Relaxed structures from a DFT study of gaseous RhFCl2; name: dichlorofluororhodium

They can include metastable forms and fragments. An ion may have rearranged or come apart. Learned potentials proposed many of the starting structures.

The neutral form of RhFCl2 (2 Cl, 1 F and 1 Rh atoms, triplet), relaxed in ωB97X-D3(BJ):
4
pbc="F F F"
Rh -0.267 -0.012 -0.258
F -1.902 -0.615 0.309
Cl 0.926 -0.114 1.559
Cl 1.242 0.741 -1.61

The cation of RhFCl2 (2 Cl, 1 F and 1 Rh atoms, charge +1, quartet), relaxed in ωB97X-D3(BJ):
4
pbc="F F F"
Rh -0.239 0.026 -0.218
F -1.91 -0.426 0.28
Cl 0.911 -0.307 1.503
Cl 1.237 0.707 -1.566

The anion of RhFCl2 (2 Cl, 1 F and 1 Rh atoms, charge -1, quartet), relaxed in ωB97X-D3(BJ):
4
pbc="F F F"
Rh 0.052 0.009 -0.069
F 0.963 0.786 -1.658
Cl 1 0.287 2.066
Cl -2.015 -1.082 -0.339
